Relaxed structures: Hf2Pt3Ni3

In Hf2Pt3Ni3, one Hf atom in 12 (site 2 of 2) was replaced by Ti or Y. All runs used one cell of 48 atoms, in which the atoms and the lattice relaxed.

Hf2Pt3Ni3 (P63/mmc), relaxed in r2SCAN (our DFT code):
{"group": "P6_3/mmc", "cell": {"a": 5.517, "c": 8.839}, "sites": [["Hf", "2a", 0, 0, 0], ["Hf", "2c", "1/3", "2/3", 0.25], ["Ni", "6h", 0.1748, 0.3496, 0.75], ["Pt", "6g", 0, 0.5, 0]]}

Hf2Pt3Ni3 (P63/mmc), relaxed in PBEsol (our DFT code):
{"group": "P6_3/mmc", "cell": {"a": 5.49, "c": 8.801}, "sites": [["Hf", "2a", 0, 0, 0], ["Hf", "2d", "1/3", "2/3", 0.75], ["Ni", "6h", 0.1748, 0.3495, 0.25], ["Pt", "6g", 0, 0.5, 0]]}

Hf2Pt3Ni3 (P63/mmc), relaxed in SOGGA (VASP):
{"group": "P6_3/mmc", "cell": {"a": 5.465, "c": 8.765}, "sites": [["Hf", "2a", 0, 0, 0], ["Hf", "2c", "1/3", "2/3", 0.25], ["Ni", "6h", 0.1747, 0.3493, 0.75], ["Pt", "6g", 0, 0.5, 0]]}

Hf2Pt3Ni3 (P63/mmc), relaxed in r2SCAN+rVV10 (our DFT code):
{"group": "P6_3/mmc", "cell": {"a": 5.498, "c": 8.806}, "sites": [["Hf", "2a", 0, 0, 0], ["Hf", "2c", "1/3", "2/3", 0.25], ["Ni", "6h", 0.1748, 0.3495, 0.75], ["Pt", "6g", 0, 0.5, 0]]}

Hf2Pt3Ni3 (P63/mmc), relaxed in HSE06 (our DFT code):
{"group": "P6_3/mmc", "cell": {"a": 5.511, "c": 8.849}, "sites": [["Hf", "2a", 0, 0, 0], ["Hf", "2d", "1/3", "2/3", 0.75], ["Ni", "6h", 0.1747, 0.3494, 0.25], ["Pt", "6g", 0, 0.5, 0]]}

Ti substituting for Hf (site 2 of 2) in Hf2Pt3Ni3 (P63/mmc), 1 in 12, relaxed in r2SCAN (our DFT code):
{"group": "P-62m", "cell": {"a": 9.544, "c": 8.807}, "sites": [["Hf", "2d", "1/3", "2/3", 0.5], ["Hf", "3f", 0, 0.6695, 0], ["Hf", "6i", 0, 0.3335, 0.2496], ["Ni", "3f", 0, 0.1576, 0], ["Ni", "3g", 0, 0.5093, 0.5], ["Ni", "6j", 0.1746, 0.5086, 0], ["Ni", "6k", 0.1578, 0.8283, 0.5], ["Pt", "6i", 0, 0.8353, 0.2545], ["Pt", "12l", 0.1666, 0.6673, 0.2501], ["Ti", "1b", 0, 0, 0.5]]}

Ti substituting for Hf (site 2 of 2) in Hf2Pt3Ni3 (P63/mmc), 1 in 12, relaxed in PBEsol (our DFT code):
{"group": "P-62m", "cell": {"a": 9.496, "c": 8.77}, "sites": [["Hf", "2d", "1/3", "2/3", 0.5], ["Hf", "3f", 0, 0.3306, 0], ["Hf", "6i", 0, 0.6665, 0.2496], ["Ni", "3f", 0, 0.8423, 0], ["Ni", "3g", 0, 0.4907, 0.5], ["Ni", "6j", 0.1745, 0.666, 0], ["Ni", "6k", 0.1579, 0.3295, 0.5], ["Pt", "6i", 0, 0.1647, 0.2546], ["Pt", "12l", 0.1666, 0.4993, 0.2501], ["Ti", "1b", 0, 0, 0.5]]}

Ti substituting for Hf (site 2 of 2) in Hf2Pt3Ni3 (P63/mmc), 1 in 12, relaxed in SOGGA (VASP):
{"group": "P-62m", "cell": {"a": 9.453, "c": 8.734}, "sites": [["Hf", "2d", "1/3", "2/3", 0.5], ["Hf", "3f", 0, 0.6692, 0], ["Hf", "6i", 0, 0.3334, 0.2496], ["Ni", "3f", 0, 0.1578, 0], ["Ni", "3g", 0, 0.5091, 0.5], ["Ni", "6j", 0.1744, 0.5084, 0], ["Ni", "6k", 0.158, 0.8283, 0.5], ["Pt", "6i", 0, 0.8352, 0.2542], ["Pt", "12l", 0.1666, 0.6673, 0.2501], ["Ti", "1b", 0, 0, 0.5]]}

Ti substituting for Hf (site 2 of 2) in Hf2Pt3Ni3 (P63/mmc), 1 in 12, relaxed in r2SCAN+rVV10 (our DFT code):
{"group": "P-62m", "cell": {"a": 9.511, "c": 8.774}, "sites": [["Hf", "2c", "1/3", "2/3", 0], ["Hf", "3g", 0, 0.3306, 0.5], ["Hf", "6i", 0, 0.6665, 0.2504], ["Ni", "3f", 0, 0.4908, 0], ["Ni", "3g", 0, 0.8424, 0.5], ["Ni", "6j", 0.1579, 0.3296, 0], ["Ni", "6k", 0.1746, 0.666, 0.5], ["Pt", "6i", 0, 0.1647, 0.2455], ["Pt", "12l", 0.1666, 0.4993, 0.2499], ["Ti", "1a", 0, 0, 0]]}

Ti substituting for Hf (site 2 of 2) in Hf2Pt3Ni3 (P63/mmc), 1 in 12, relaxed in HSE06 (our DFT code):
{"group": "P-62m", "cell": {"a": 9.531, "c": 8.813}, "sites": [["Hf", "2d", "1/3", "2/3", 0.5], ["Hf", "3f", 0, 0.3305, 0], ["Hf", "6i", 0, 0.6666, 0.2498], ["Ni", "3f", 0, 0.8423, 0], ["Ni", "3g", 0, 0.4906, 0.5], ["Ni", "6j", 0.1745, 0.6661, 0], ["Ni", "6k", 0.158, 0.3295, 0.5], ["Pt", "6i", 0, 0.1646, 0.2549], ["Pt", "12l", 0.1666, 0.4993, 0.2501], ["Ti", "1b", 0, 0, 0.5]]}

Y substituting for Hf (site 2 of 2) in Hf2Pt3Ni3 (P63/mmc), 1 in 12, relaxed in r2SCAN (our DFT code):
{"group": "P-62m", "cell": {"a": 9.573, "c": 8.866}, "sites": [["Hf", "2c", "1/3", "2/3", 0], ["Hf", "3g", 0, 0.3348, 0.5], ["Hf", "6i", 0, 0.6675, 0.2489], ["Ni", "3f", 0, 0.4937, 0], ["Ni", "3g", 0, 0.8402, 0.5], ["Ni", "6j", 0.1599, 0.3406, 0], ["Ni", "6k", 0.1749, 0.6674, 0.5], ["Pt", "6i", 0, 0.1688, 0.255], ["Pt", "12l", 0.1666, 0.5011, 0.2506], ["Y", "1a", 0, 0, 0]]}

Y substituting for Hf (site 2 of 2) in Hf2Pt3Ni3 (P63/mmc), 1 in 12, relaxed in PBEsol (our DFT code):
{"group": "P-62m", "cell": {"a": 9.522, "c": 8.827}, "sites": [["Hf", "2c", "1/3", "2/3", 0], ["Hf", "3g", 0, 0.3346, 0.5], ["Hf", "6i", 0, 0.6675, 0.2489], ["Ni", "3f", 0, 0.4937, 0], ["Ni", "3g", 0, 0.8402, 0.5], ["Ni", "6j", 0.1599, 0.3401, 0], ["Ni", "6k", 0.1747, 0.6673, 0.5], ["Pt", "6i", 0, 0.1686, 0.2545], ["Pt", "12l", 0.1666, 0.501, 0.2506], ["Y", "1a", 0, 0, 0]]}

Y substituting for Hf (site 2 of 2) in Hf2Pt3Ni3 (P63/mmc), 1 in 12, relaxed in SOGGA (VASP):
{"group": "P-62m", "cell": {"a": 9.477, "c": 8.793}, "sites": [["Hf", "2d", "1/3", "2/3", 0.5], ["Hf", "3f", 0, 0.3345, 0], ["Hf", "6i", 0, 0.6675, 0.251], ["Ni", "3f", 0, 0.8402, 0], ["Ni", "3g", 0, 0.4937, 0.5], ["Ni", "6j", 0.1747, 0.6673, 0], ["Ni", "6k", 0.16, 0.3398, 0.5], ["Pt", "6i", 0, 0.1686, 0.2454], ["Pt", "12l", 0.1666, 0.501, 0.2495], ["Y", "1b", 0, 0, 0.5]]}

Y substituting for Hf (site 2 of 2) in Hf2Pt3Ni3 (P63/mmc), 1 in 12, relaxed in r2SCAN+rVV10 (our DFT code):
{"group": "P-62m", "cell": {"a": 9.538, "c": 8.833}, "sites": [["Hf", "2c", "1/3", "2/3", 0], ["Hf", "3g", 0, 0.3347, 0.5], ["Hf", "6i", 0, 0.6675, 0.249], ["Ni", "3f", 0, 0.4938, 0], ["Ni", "3g", 0, 0.8401, 0.5], ["Ni", "6j", 0.16, 0.3404, 0], ["Ni", "6k", 0.1747, 0.6673, 0.5], ["Pt", "6i", 0, 0.1687, 0.2548], ["Pt", "12l", 0.1666, 0.5011, 0.2506], ["Y", "1a", 0, 0, 0]]}

Y substituting for Hf (site 2 of 2) in Hf2Pt3Ni3 (P63/mmc), 1 in 12, relaxed in HSE06 (our DFT code):
{"group": "P-62m", "cell": {"a": 9.559, "c": 8.878}, "sites": [["Hf", "2c", "1/3", "2/3", 0], ["Hf", "3g", 0, 0.3345, 0.5], ["Hf", "6i", 0, 0.6675, 0.2491], ["Ni", "3f", 0, 0.494, 0], ["Ni", "3g", 0, 0.84, 0.5], ["Ni", "6j", 0.1603, 0.3402, 0], ["Ni", "6k", 0.1746, 0.6673, 0.5], ["Pt", "6i", 0, 0.1686, 0.2549], ["Pt", "12l", 0.1666, 0.501, 0.2505], ["Y", "1a", 0, 0, 0]]}
